Relaxed surfaces of PBrF2Cl2H12C3 (P1)

Miller indices refer to the conventional cell with roughly a = 9.6 Å, b = 5.7 Å, c = 5.5 Å, alpha = 87.4°, beta = 99.6°, gamma = 71.6°. A slab's termination, or an adsorbate's site, needn't be the most stable one. Unless it was free, the lattice is the bulk crystal's, which may come from another functional.

A (10-1) slab (3 Br, 9 C, 6 Cl, 6 F, 36 H and 3 P atoms), relaxed in r2SCAN+rVV10 with the first 21 atoms held:
63
Lattice="5.5759 0 0 -2.3243 9.7025 0 0 0 28.598" pbc="T T F"
F 5.061 2.001 12.13
H 0.059 4.907 12.296
Br 3.129 8.86 12.717
P 0.514 1.281 13.092
C 0.152 4.788 13.377
H 0.98 4.098 13.547
H -0.763 4.319 13.74
H 1.338 6.573 13.735
H -0.401 6.828 13.865
C 0.403 6.118 14.069
F -0.287 1.514 14.437
H 3.01 3.033 14.473
H 0.467 5.988 15.153
C 2.67 3.356 15.456
H 2.75 4.439 15.537
Cl 0.395 9.523 15.451
H 1.63 3.052 15.578
H -0.607 8.778 15.819
H 2.195 8.199 15.977
H 3.28 2.88 16.22
Cl 3.191 7.52 16.468
F 1.973 9.19 7.187
H -0.476 2.578 7.373
Br 3.059 6.482 7.47
P 3.316 8.675 7.839
C -0.578 2.807 8.436
H 0.2 4.834 8.369
H 3.967 3.118 8.612
H 1.433 3.607 8.656
C 0.4 3.887 8.872
H -0.421 1.884 8.999
H 2.606 1.015 9.148
F 2.822 8.723 9.341
H 0.33 4.061 9.949
C 2.35 1.123 10.202
Cl 0.227 7.319 10.265
H 1.376 0.667 10.376
H 2.322 2.18 10.462
H -0.787 6.572 10.595
H 3.096 0.615 10.81
H 2.023 5.981 10.767
Cl 3.019 5.293 11.247
F -0.374 4.293 17.379
H 0.339 7.075 17.501
Br 0.066 1.446 17.887
P 0.69 3.568 18.297
C 0.332 7.042 18.593
H 1.105 6.332 18.896
H -0.634 6.645 18.907
H 1.572 8.798 18.903
H -0.157 9.139 18.881
C 0.594 8.412 19.199
F -0.074 3.763 19.67
H 3.104 5.24 19.83
H 0.574 8.366 20.29
Cl 2.858 2.12 20.628
H 2.978 6.86 20.556
C 3.002 5.792 20.763
H 1.884 1.316 20.943
H 4.708 0.811 21.119
H 2.08 5.495 21.259
H 3.85 5.562 21.405
Cl 0.094 0.069 21.579

A (10-1) slab (3 Br, 9 C, 6 Cl, 6 F, 36 H and 3 P atoms), relaxed in r2SCAN+rVV10 with the first 42 atoms held:
63
Lattice="5.5759 0 0 -2.3243 9.7025 0 0 0 33.613" pbc="T T F"
F 5.061 2.001 11.965
H 0.059 4.907 12.13
Br 3.129 8.86 12.552
P 0.514 1.281 12.927
C 0.152 4.788 13.212
H 0.98 4.098 13.381
H -0.763 4.319 13.574
H 1.338 6.573 13.569
H -0.401 6.828 13.7
C 0.403 6.118 13.904
F -0.287 1.514 14.272
H 3.01 3.033 14.308
H 0.467 5.988 14.988
C 2.67 3.356 15.291
Cl 0.395 9.523 15.285
H 1.63 3.052 15.413
H 2.75 4.439 15.372
H -0.607 8.778 15.654
H 2.195 8.199 15.812
H 3.28 2.88 16.055
Cl 3.191 7.52 16.302
F -0.311 4.23 17.145
H 0.263 7.136 17.311
Br 0.081 1.387 17.732
P 0.718 3.51 18.107
C 0.356 7.017 18.392
H 1.185 6.327 18.562
H 1.543 8.802 18.75
H -0.559 6.548 18.755
H -0.196 9.058 18.88
C 0.607 8.348 19.084
F -0.083 3.744 19.452
H 3.215 5.262 19.488
H 0.671 8.217 20.168
Cl 2.923 2.05 20.466
C 2.874 5.585 20.471
H 1.834 5.282 20.593
H 2.954 6.669 20.552
H 1.921 1.305 20.834
H 4.724 0.726 20.992
H 3.485 5.11 21.235
Cl 0.144 0.047 21.483
H 0.266 3.837 7.198
H 4.13 3.576 7.525
C -0.442 3.457 7.937
H -0.256 2.387 8.051
H 2.856 1.615 9.051
H -0.485 5.256 9.155
C -0.3 4.186 9.267
H 0.704 4.066 9.679
H 1.317 1.235 9.849
C 2.372 1.447 10.012
H 4.571 3.802 10.006
H 2.845 0.606 10.516
H 2.476 2.339 10.628
F -0.079 6.653 22.391
Br 0.265 3.783 22.927
P 0.926 5.887 23.344
F 0.12 6.117 24.686
Cl 3.033 4.4 25.693
H 2.051 3.617 26.037
H -0.684 3.094 26.198
Cl 0.277 2.335 26.628

A (100) slab (2 Br, 6 C, 4 Cl, 4 F, 24 H and 2 P atoms), relaxed in r2SCAN+rVV10 with the first 19 atoms held:
42
Lattice="5.5759 0 0 -0.2043 5.6397 0 0 0 31.2527" pbc="T T F"
C 5.32 4.324 11.861
H 0.058 2.219 12.261
H 5.226 5.271 12.397
C -0.006 3.162 12.809
Cl 2.783 0.405 13.148
H 0.93 3.29 13.359
H 4.767 3.069 13.542
H 1.787 0.587 13.966
H 4.56 0.503 14.561
Cl -0.014 0.548 15.39
Br 2.72 3.321 15.862
F 2.556 0.809 17.347
P 3.357 2.137 17.664
H 0.343 4.271 17.897
H 4.269 4.793 18.309
C 5.308 4.785 18.636
H 0.278 0.175 18.728
F 2.328 2.736 18.706
H 5.389 4.282 19.599
Br 5.231 1.422 6.879
F 4.775 4.617 8.466
P 0.281 0.27 8.69
H 2.802 2.5 8.846
H 1.173 2.985 9.381
C 2.227 2.946 9.654
F 4.912 0.958 9.758
H 2.582 3.96 9.827
H 2.348 2.355 10.562
H 0.571 4.44 11.158
H 4.404 4.176 11.287
H 3.856 0.571 20.139
H 2.107 0.314 20.174
C 2.987 0.487 20.794
H 2.862 1.457 21.28
H 3.07 4.043 21.302
C 2.97 5.008 21.807
Cl 0.221 2.288 22.058
H 3.866 5.16 22.413
H 2.117 4.942 22.485
H 4.773 2.332 22.861
H 2.014 2.304 23.483
Cl 3.013 2.271 24.314

A (101) slab (3 Br, 9 C, 6 Cl, 6 F, 36 H and 3 P atoms), relaxed in r2SCAN+rVV10 with the first 21 atoms held:
63
Lattice="5.5759 0 0 -2.7328 11.6119 0 0 0 25.6689" pbc="T T F"
H 2.602 2.705 11.278
Br 2.516 10.518 11.356
H 1.222 1.728 11.794
H 0.572 4.012 11.81
H 2.872 1.077 11.931
Cl 2.579 6.567 11.854
C 2.261 1.973 12.01
H -0.35 5.494 11.967
H 4.404 3.94 12.095
H 1.583 7.311 12.238
C -0.256 4.475 12.349
H -1.22 7.713 12.684
H 2.341 2.391 13.014
Cl -0.218 8.379 13.182
P -2.423 11.142 13.42
F 4.857 0.714 13.628
C -0.006 4.458 13.849
H 0.93 4.962 14.103
H 0.058 3.432 14.222
F 2.352 10.048 14.236
H -0.809 4.961 14.39
H 1.062 5.419 6.732
H 2.832 5.421 6.846
Br 4.917 2.757 6.95
H 1.934 6.958 6.884
C 1.922 5.912 7.182
Cl 2.16 10.373 7.534
H -0.732 8.811 7.68
H -0.725 7.054 7.775
H 1.176 11.124 7.934
H 1.863 5.85 8.268
C -0.904 7.964 8.349
H -1.622 11.501 8.334
H 3.619 7.97 8.636
Cl 2.117 0.582 8.786
P -0.051 3.367 9.019
F 4.414 4.463 9.278
H 1.051 8.05 9.298
C -0.005 8.035 9.573
F 4.822 2.191 9.814
H -0.163 7.167 10.219
H -0.206 8.93 10.165
Br 2.684 6.865 15.728
Cl 2.754 2.83 15.916
H -0.015 10.923 15.918
H -1.123 9.539 15.987
H 0.62 9.286 16.201
H 0.041 1.333 16.416
H 1.776 3.522 16.419
C -0.207 9.964 16.398
H 2.796 11.224 16.79
H 4.547 3.866 16.875
C 5.4 0.611 17.209
H 4.346 0.719 17.472
Cl -0.056 4.507 17.457
H -0.313 10.112 17.471
P 3.469 7.334 17.776
H 1.777 0.769 18.145
F 2.529 8.556 18.121
C 0.723 0.826 18.419
F 2.66 6.24 18.584
H 0.553 1.805 18.871
H 0.536 0.071 19.184

A (001) slab (3 Br, 9 C, 6 Cl, 6 F, 36 H and 3 P atoms), relaxed in r2SCAN+rVV10 with the first 26 atoms held:
63
Lattice="5.5759 0 0 -2.5285 9.093 0 0 0 30.8482" pbc="T T F"
H 0.548 7.819 11.95
C 0.199 2.613 12.027
H 2.546 0.397 12.277
Br 2.925 5.637 12.478
H 0.262 1.888 12.843
F 2.533 8.308 13.615
P 3.561 7.168 13.995
Cl 2.987 2.399 14.796
H 1.991 3.236 14.78
H -0.812 3.802 14.981
Cl 0.191 4.624 15.102
F 2.761 6.594 15.234
H 0.059 1.509 15.406
H 0.98 0.131 15.974
H 0.482 7.821 16.129
C 0.152 0.795 16.228
H 4.812 0.203 16.258
H -0.898 7.208 17.047
C 0.141 7.526 17.12
H 1.338 2.058 17.538
H 0.752 6.7 17.477
C 0.403 1.494 17.554
H -0.401 2.194 17.791
H 0.221 8.371 17.804
Br 3.129 4.518 18.005
H 0.467 0.769 18.371
Br 2.789 6.792 6.83
F 4.504 0.197 8.123
P 3.221 8.349 8.375
Cl 2.789 3.591 9.346
H 1.796 4.433 9.322
H -1.027 5.001 9.456
Cl -0.004 5.805 9.518
F 2.632 7.599 9.64
H -0.146 2.629 9.879
H 0.748 1.234 10.449
H 0.283 8.942 10.601
H 4.582 1.343 10.735
C -0.066 1.915 10.701
H -1.1 8.327 11.512
C -0.061 8.646 11.591
H 1.14 3.167 12.004
H -0.597 3.32 12.268
F 2.65 7.073 19.367
P 3.754 5.966 19.607
Cl 3.194 1.184 20.157
H 2.221 2.044 20.216
H -0.59 2.563 20.422
Cl 0.384 3.404 20.622
F 3.048 5.259 20.836
H 0.499 0.053 21.118
H 0.574 6.739 21.806
C -2.241 8.762 22.119
H -1.889 7.729 22.155
H 2.251 8.742 22.243
C 0.491 6.346 22.818
H -0.378 5.693 22.886
H 2.041 0.542 23.053
H 1.387 5.778 23.057
C 0.959 0.512 23.193
H 0.598 1.542 23.174
H 0.382 7.172 23.519
H 0.763 0.111 24.188

A (30-1) slab (4 Br, 12 C, 8 Cl, 8 F, 48 H and 4 P atoms), relaxed in r2SCAN+rVV10 with the first 36 atoms held:
84
Lattice="5.5759 0 0 -1.9158 17.5468 0 0 0 25.5996" pbc="T T F"
Cl 3.128 14.05 10.917
P 3.042 1.147 11.016
H -0.037 3.377 11.096
H -0.298 5.14 11.124
H 2.791 8.461 11.096
H 2.332 10.939 11.229
H 4.071 10.655 11.274
C -0.378 4.218 11.699
H 2.125 13.667 11.654
C 3.136 10.486 11.813
F 2.242 2.13 11.963
H 4.159 4.044 11.976
C 2.885 9.004 12.039
Br 0.49 16.759 11.967
H -0.648 13.292 12.124
H 0.233 4.285 12.596
H 3.713 8.547 12.584
H 1.969 8.84 12.609
F 2.218 6.018 12.679
H 3.199 11.021 12.764
Cl 0.348 13.034 12.921
Cl 5.248 1.361 13.781
P 3.247 6.005 13.88
H 0.167 8.235 13.96
H -0.093 9.998 13.989
H 2.996 13.319 13.961
H -1.301 15.514 14.139
H 2.536 15.797 14.093
H 4.245 0.978 14.519
C -0.174 9.076 14.563
C 3.34 15.344 14.677
Br 2.61 4.07 14.831
F 2.446 6.988 14.828
H 4.363 8.903 14.841
C 3.089 13.862 14.904
H 1.472 0.603 14.988
F -0.142 14.013 6.98
H 3.467 16.275 7.889
Cl 2.99 9.404 8.069
P 0.936 13.864 8.126
H 5.294 0.468 8.246
H 3.585 5.983 8.168
H 2.203 3.837 8.322
H 1.948 16.985 8.478
C 3.034 17.028 8.546
H 1.977 6.285 8.825
H 1.97 9.039 8.787
C 2.922 5.771 9.01
Br 0.198 11.956 9.043
F 0.268 14.876 9.14
C 2.702 4.276 9.189
H 3.65 3.75 9.326
H -0.865 8.664 9.323
H 3.347 16.829 9.57
F 2.011 1.163 9.818
H 3.369 6.213 9.904
H 2.079 4.078 10.064
Cl 0.165 8.347 10.056
H 0.44 9.142 15.459
F 2.54 10.812 15.49
H 3.916 13.406 15.454
H 2.173 13.695 15.471
H 3.405 15.88 15.627
Cl 2.478 0.382 15.783
H 0.223 14.856 16.305
Cl -0.183 6.141 16.624
P 3.387 10.892 16.822
H 4.542 2.807 16.889
H 0.715 2.634 17.015
H 5.185 0.356 17.06
C 0.193 14.548 17.348
H 4.405 5.732 17.367
H 0.189 13.461 17.413
C -0.227 2.471 17.542
F 2.427 11.869 17.605
H 1.642 5.417 17.818
Br 2.741 8.963 17.756
H -0.706 14.948 17.814
C 5.178 1.01 17.936
H 1.072 14.934 17.863
H -0.225 3.116 18.424
H 4.235 0.847 18.462
H 0.411 0.675 18.589
Cl 2.61 5.123 18.634

A (210) slab (4 Br, 12 C, 8 Cl, 8 F, 48 H and 4 P atoms), relaxed in r2SCAN+rVV10 with the first 33 atoms held:
84
Lattice="5.6434 0 0 2.0962 11.9987 0 0 0 30.0716" pbc="T T F"
C 3.207 6.553 12.402
H 3.12 7.631 12.55
H 2.258 6.114 12.717
H 5.177 10.737 12.748
H 5.323 6.415 12.846
C 4.641 9.792 12.803
Br 4.116 1.817 13.125
H 4.442 4.904 13.084
H 3.624 9.977 13.146
C 4.377 5.988 13.192
H 1.355 3.947 13.543
H 5.146 9.118 13.494
F 0.977 0.544 13.93
H 4.283 6.209 14.258
F 6.783 11.427 14.722
P 5.322 0.876 14.772
Cl 1.347 4.002 14.844
H 1.372 6.266 15.228
Cl 1.59 7.535 15.415
H 3.523 10.094 15.473
H 2.701 1.072 15.952
C 3.409 10.284 16.541
H 3.322 11.362 16.689
C 2.747 1.524 16.942
H 3.282 2.47 16.887
H 2.46 9.845 16.856
H 5.525 10.146 16.985
H 4.643 8.635 17.222
H 1.729 1.709 17.284
Br 4.318 5.548 17.264
C 4.579 9.719 17.331
H 3.252 0.85 17.633
H 1.556 7.677 17.682
Cl 2.984 11.75 7.274
H 3.356 1.515 7.375
H 3.371 3.273 7.46
H 2.015 11.025 7.748
H 4.88 5.424 7.848
C 3.241 2.366 8.051
H 2.211 2.365 8.417
H 4.503 6.97 8.644
C 4.442 5.887 8.731
H 5.264 2.336 8.824
H 3.398 5.587 8.817
Br 5.913 10.072 9.048
C 4.238 2.299 9.198
H 1.206 0.266 9.474
H 4.989 5.563 9.614
H 4.126 1.378 9.774
F 2.809 8.797 9.786
H 4.111 3.136 9.886
F 6.536 7.688 10.63
P 7.192 9.118 10.677
Cl 1.198 0.249 10.775
H 1.187 2.517 11.13
Cl 1.425 3.789 11.259
H 3.32 6.363 11.333
H 4.592 9.338 11.814
F 1.146 4.23 18.096
H 4.485 9.941 18.395
F 4.826 3.181 18.906
P 5.501 4.609 18.935
Cl 1.569 7.725 18.981
H 7.235 10.018 19.355
Cl 7.455 11.281 19.561
H 1.39 1.906 19.777
H 2.802 4.804 20.154
C 1.369 2.045 20.859
H 3.531 6.2 20.983
H 3.512 1.843 21.133
H 1.329 3.118 21.061
C 2.989 5.267 21.123
H 0.439 1.615 21.235
H 2.622 0.335 21.32
Br 4.557 9.2 21.332
C 2.585 1.408 21.515
H 2.035 5.476 21.604
H 3.572 4.591 21.746
H 7.423 11.291 21.912
F 1.469 8.139 22.288
H 2.575 1.542 22.598
F 5.255 6.835 22.924
P 5.733 8.34 23.035
Cl 7.352 11.373 23.201

A (11-1) slab (4 Br, 12 C, 8 Cl, 8 F, 48 H and 4 P atoms), relaxed in r2SCAN+rVV10 with the first 34 atoms held:
84
Lattice="8.0757 0 0 -3.0697 8.9248 0 0 0 28.4904" pbc="T T F"
F 7.004 0.557 11.468
H -0.985 5.345 11.728
C 3.715 0.505 11.818
H 1.442 8.689 11.798
H 1.486 1.947 11.875
H 0.247 3.185 11.859
H 4.124 1.483 12.07
H 2.546 4.173 12.331
C 0.975 2.682 12.499
H 2.966 0.217 12.554
F -2.632 8.19 12.758
C 1.966 3.664 13.104
Cl 5.887 4.004 13.112
H 0.423 2.148 13.274
H 5.047 4.851 13.633
H 1.456 4.429 13.692
H 2.671 3.15 13.763
H 7.324 0.752 14.727
Cl 3.786 6.342 14.841
Br -0.184 6.813 14.816
P 1.098 8.633 15.122
F 3.013 0.764 15.357
H 3.1 5.552 15.616
C 7.8 0.712 15.706
H 4.332 3.393 15.748
H -2.549 8.896 15.686
H 5.571 2.154 15.764
H 0.133 1.691 15.958
H -1.445 4.38 16.22
H 7.05 0.424 16.442
C 5.06 2.889 16.388
F 1.452 8.397 16.647
C 6.051 3.871 16.993
Cl 1.896 4.211 17.001
H 7.526 0.365 6.939
Cl 3.625 5.934 6.971
Br -0.345 6.408 6.964
P 0.967 8.194 7.294
F 2.91 0.324 7.635
H 4.368 3.071 7.826
H 2.943 5.195 7.786
H 5.596 1.816 7.86
C 7.808 0.251 7.985
H -2.617 8.367 8.073
H 0.169 1.18 8.347
C 5.038 2.516 8.484
H 6.601 4.023 8.547
H 6.918 0.005 8.563
F 1.392 7.895 8.791
H 4.425 1.935 9.176
C 5.977 3.448 9.235
Cl 1.848 3.769 9.255
H 0.977 4.601 9.739
H 5.42 4.163 9.843
H 6.64 2.887 9.899
H 3.242 0.546 10.837
Br 3.812 6.607 10.92
Cl -0.288 6.135 10.966
P 5.089 8.426 11.228
H 4.508 2.354 17.161
H 1.048 5.079 17.465
H 5.539 4.64 17.576
H 6.753 3.361 17.657
Cl -0.137 6.601 18.733
Br 3.918 7.077 18.695
H 3.197 1.057 18.782
P -2.779 8.87 18.958
F 7.246 1.028 19.194
H 4.724 0.389 19.377
H -0.767 5.779 19.522
C 3.904 1.062 19.611
H 0.289 3.556 19.711
H 4.288 2.071 19.758
H 1.575 2.397 20.004
H 2.509 4.716 20.015
H 4.979 5.554 20.293
H 3.405 0.724 20.519
C 1.014 3.218 20.454
F -2.41 8.628 20.472
C 1.957 4.334 20.875
Cl 5.825 4.764 20.88
H 0.455 2.815 21.301
H 1.419 5.174 21.319
H 2.685 3.981 21.607

A (21-1) slab (4 Br, 12 C, 8 Cl, 8 F, 48 H and 4 P atoms), relaxed in r2SCAN+rVV10 with the first 38 atoms held:
84
Lattice="8.0757 0 0 1.015 9.9253 0 0 0 26.9189" pbc="T T F"
H 8.323 6.063 10.447
H 1.486 4.93 10.946
F 7.004 3.492 11.116
C 0.975 5.851 11.232
P 8.159 2.429 11.314
H 4.124 4.58 11.307
Cl 5.887 7.307 11.278
C 1.966 6.991 11.404
H 5.047 8.29 11.426
C 3.715 3.581 11.458
H 1.456 7.926 11.646
Br 6.876 0.634 11.746
H 4.511 2.892 11.73
Cl 2.771 0.21 11.954
H 2.966 3.604 12.248
H 8.499 5.663 12.154
H 2.671 6.777 12.212
F 0.437 2.809 12.809
H 3.1 9.712 12.976
H 4.332 7.777 13.943
H 7.324 4.948 14.038
H 6.631 8.871 13.99
H 5.571 6.644 14.443
F 3.013 5.206 14.613
C 5.06 7.565 14.729
P 4.168 4.143 14.811
H 8.209 6.294 14.803
Cl 1.896 9.021 14.775
H 0.041 0.079 14.923
C 6.051 8.705 14.901
C 7.8 5.295 14.955
H 5.541 9.64 15.142
Br 2.885 2.348 15.243
H 0.52 4.606 15.227
Cl 6.856 1.924 15.45
H 7.05 5.318 15.745
H 4.508 7.377 15.651
H 6.755 8.491 15.709
H 4.412 4.366 6.851
H 7.641 1.408 7.043
H 5.752 3.248 7.082
H 6.589 5.635 7.096
C 5.18 4.047 7.557
F 2.944 1.693 7.651
P 4.099 0.623 7.754
Cl 1.969 5.475 7.848
C 7.885 1.763 8.043
H 8.347 2.747 7.978
C 6.078 5.206 7.96
Br 3.858 8.713 8.034
H 1.079 6.38 8.087
H 4.673 3.63 8.43
H 5.498 6.003 8.428
H 0.498 1.063 8.51
Cl 7.841 8.358 8.465
H 6.969 1.819 8.629
H 6.842 4.886 8.672
F 4.463 0.888 9.274
H 7.079 7.96 9.437
H 3.242 3.239 10.538
H 2.545 7.157 10.493
F 4.529 4.529 16.302
H 6.156 1.487 16.454
H 1.466 0.729 17.436
H 8.363 9.388 17.419
H 3.298 6.566 17.827
F 7.044 6.903 17.989
H 1.603 8.365 17.971
C 1.018 9.253 18.218
Cl 4.953 0.873 18.303
P 8.218 5.898 18.313
C 0.91 0.541 18.357
H 4.193 1.923 18.388
H 4.267 7.945 18.4
H 0.311 1.43 18.58
C 3.835 6.985 18.678
H 1.755 2.803 18.792
Br 6.969 4.076 18.778
Cl 2.742 3.6 19.02
H 4.631 6.302 18.966
H 8.547 9.06 19.142
H 1.632 0.4 19.164
H 3.149 7.12 19.513
F 8.48 6.371 19.794

A (110) slab (3 Br, 9 C, 6 Cl, 6 F, 36 H and 3 P atoms), relaxed in r2SCAN+rVV10 with the first 24 atoms held:
63
Lattice="5.6434 0 0 1.8944 9.2459 0 0 0 29.8128" pbc="T T F"
H 4.944 7.402 12.048
H 3.422 8.326 12.121
H 1.17 4.075 12.321
Cl 1.388 5.126 13.056
Br 4.116 2.522 13.82
F 0.977 1.023 13.97
F 6.581 8.917 14.179
H 3.322 7.389 14.254
P 5.322 0.943 14.872
H 1.355 4.239 15.148
H 4.442 5.301 15.165
C 3.207 7.08 15.294
H 2.258 6.547 15.38
H 5.323 6.758 15.63
C 4.377 6.222 15.747
H 3.12 7.978 15.909
H 2.701 0.59 16.015
Cl 1.347 3.706 16.336
H 4.283 5.942 16.799
C 2.747 0.552 17.103
H 5.146 8.885 17.419
H 1.729 0.563 17.492
H 3.282 1.421 17.477
H 1.372 5.559 17.692
Cl 0.978 3.378 7.63
H 5.68 2.488 7.709
Br 3.87 1.007 8.41
F 2.624 8.727 8.534
H 3.201 5.741 8.759
F 6.316 7.406 8.794
P 6.997 8.658 9.466
H 1.242 2.789 9.826
C 3.043 5.552 9.823
H 2.067 5.076 9.936
H 4.187 3.709 9.973
H 5.133 5.173 10.251
H 2.985 6.516 10.334
C 4.159 4.706 10.417
H 4.395 8.354 10.642
Cl 1.172 2.201 10.983
H 4.03 4.582 11.494
C 4.439 8.313 11.731
H 4.973 9.182 12.108
Cl 1.572 6.623 18.411
Br 4.301 3.979 19.162
F 1.159 2.464 19.312
F 4.858 1.133 19.546
H 3.31 8.817 19.743
P 5.51 2.406 20.226
H 1.457 5.66 20.534
H 4.494 6.739 20.553
C 3.331 8.552 20.801
H 5.465 8.174 20.876
H 2.389 8.054 21.041
C 4.527 7.669 21.122
H 1.467 0.234 21.378
H 2.868 2.263 21.65
Cl 1.457 5.105 21.702
H 4.558 7.402 22.179
H 3.635 1.06 22.72
C 3.12 2.018 22.682
H 3.76 2.8 23.086
H 2.202 1.962 23.264

A (011) slab (4 Br, 12 C, 8 Cl, 8 F, 48 H and 4 P atoms), relaxed in r2SCAN+rVV10 with the first 33 atoms held:
84
Lattice="7.7885 0 0 3.4081 8.964 0 0 0 29.8007" pbc="T T F"
F 0.179 0.026 11.396
H 4.699 0.078 11.673
C 3.718 0.036 12.144
H 3.409 1.038 12.443
H 7.421 2.756 12.421
H 6.062 1.669 12.699
P 3.863 8.079 12.659
H 9.446 4.395 12.988
F 10.137 7.8 13.027
H 7.175 8.351 13.015
C 6.8 2.3 13.195
H 5.51 4.021 13.477
H 7.456 1.658 13.786
Cl 2.213 3.673 13.918
C 6.132 3.348 14.071
H 6.869 3.958 14.597
H 5.492 2.878 14.822
H 3.509 5.208 14.978
H 6.852 0.063 15.439
F 4.024 0.46 15.41
Cl 4.233 6.107 15.581
Br 8.126 6.584 15.597
H 0.756 0.512 15.687
C 7.563 0.47 16.158
H 3.478 3.189 16.435
H 7.255 1.471 16.457
H 2.119 2.102 16.713
P 7.708 8.512 16.673
H 5.503 4.828 17.002
F 6.195 8.233 17.041
H 11.021 8.785 17.03
C 2.857 2.733 17.209
H 9.355 4.455 17.492
H 10.478 8.116 7.054
H 4.339 8.716 7.28
Cl 4.4 5.083 7.427
F 7.641 8.369 7.422
H 3.186 5.292 7.827
Br 8.457 5.563 7.761
C 3.367 8.603 7.755
H 7.356 0.619 8.027
H 2.807 2.053 8.173
P 7.965 7.562 8.735
H 3.478 7.996 8.653
F 6.478 7.23 9.129
H 2.089 0.803 9.186
C 2.698 1.707 9.203
H 5.345 3.978 9.154
H 3.693 1.438 9.566
H 8.867 3.051 9.722
C 2.065 2.769 10.091
Cl 5.917 3.272 10.084
H 2.673 3.676 10.138
H 1.945 2.406 11.113
H 7.318 4.81 11.103
H 6.414 8.597 11.424
Cl 8.131 5.68 11.624
Br 4.256 6.147 11.566
H 3.512 2.09 17.801
Cl 6.056 4.085 17.916
C 2.189 3.781 18.084
H 2.925 4.388 18.615
H 1.548 3.313 18.835
H 7.289 5.659 18.998
Br 4.101 7.107 19.444
F 7.84 0.995 19.509
Cl 8.032 6.583 19.53
H 2.942 0.45 19.589
H 4.565 1.124 19.785
C 3.589 1.02 20.255
H 3.162 2.004 20.438
H 7.417 3.525 20.59
P 3.674 8.924 20.685
H 5.941 2.666 21.03
H 9.418 5.278 21.012
F 9.936 8.65 20.983
H 3.701 0.483 21.195
C 6.755 3.279 21.424
H 5.638 5.14 21.414
Cl 2.366 4.674 21.883
H 7.335 2.667 22.12
C 6.221 4.53 22.106
H 7.035 5.147 22.493
H 5.57 4.274 22.942

A (111) slab (4 Br, 12 C, 8 Cl, 8 F, 48 H and 4 P atoms), relaxed in r2SCAN+rVV10 with the first 29 atoms held:
84
Lattice="7.7885 0 0 -0.4375 9.4278 0 0 0 28.9139" pbc="T T F"
C 2.954 3.131 11.732
Br 0.435 7.302 11.912
H 3.61 2.299 11.994
H 5.601 5.115 12.436
H 1.664 4.569 12.72
H 3.007 0.152 12.81
F 0.179 0.523 12.952
C 2.286 3.707 12.97
Cl 6.156 4.066 12.97
H 4.699 0.452 13.225
H 1.647 2.961 13.45
C 3.718 0.214 13.634
H 3.024 4.034 13.706
P 0.017 8.589 13.707
F 6.292 8.179 13.922
H 3.329 8.683 14.146
H 3.409 0.992 14.331
H 7.452 5.003 14.583
H 6.062 1.454 14.831
H 7.421 2.556 15.042
C 6.8 1.814 15.548
Cl 0.387 5.561 15.511
Br 4.281 5.985 15.729
H 7.456 0.982 15.81
H 1.658 3.798 16.253
H 5.51 3.252 16.537
H 6.415 8.263 16.627
C 6.132 2.39 16.787
Cl 2.213 2.749 16.787
H 6.463 5.391 7.046
H 5.814 3.771 7.278
C 6.45 4.537 7.726
Cl 0.607 8.146 7.702
H 7.465 4.139 7.773
H 7.186 8.205 8.159
Br 4.664 8.469 8.258
H 7.139 1.62 8.785
H 1.47 6.392 8.808
H 4.929 5.333 9.049
F 4.34 1.753 9.107
H 1.066 1.915 9.089
C 5.942 4.933 9.105
Cl 1.994 5.345 9.376
C 0.112 1.687 9.562
H 6.572 5.698 9.567
H 5.923 4.077 9.782
P 4.621 0.463 9.968
H 0.195 0.743 10.097
F 3.12 0.033 10.17
H 7.639 2.479 10.262
H 3.456 6.315 10.927
H 2.218 2.766 11.015
H 3.577 3.871 11.223
Cl 4.274 6.869 11.77
F 3.592 8.628 16.787
H 0.311 8.593 17.063
H 5.491 1.645 17.265
H 6.868 2.714 17.524
P 3.859 7.262 17.541
C 7.104 8.4 17.461
F 2.343 6.86 17.74
H 7.13 7.498 18.068
H 6.782 9.245 18.068
H 3.405 3.701 18.414
H 2.174 0.071 18.789
H 3.575 1.139 18.801
Cl 4.155 4.259 19.32
C 2.941 0.51 19.43
Br 0.188 4.955 19.455
H 3.133 9.131 19.811
H 5.492 2.421 20.009
H 1.692 2.112 20.19
Cl 6.295 1.543 20.516
C 2.316 1.301 20.57
H 2.697 6.809 20.758
H 4.422 7.153 21.03
H 1.682 0.663 21.189
H 3.078 1.74 21.217
C 3.466 6.957 21.514
P 0.003 4.537 21.651
F 6.222 4.66 21.786
H 3.55 6.058 22.122
H 3.196 7.802 22.145
F 0.344 5.978 22.198
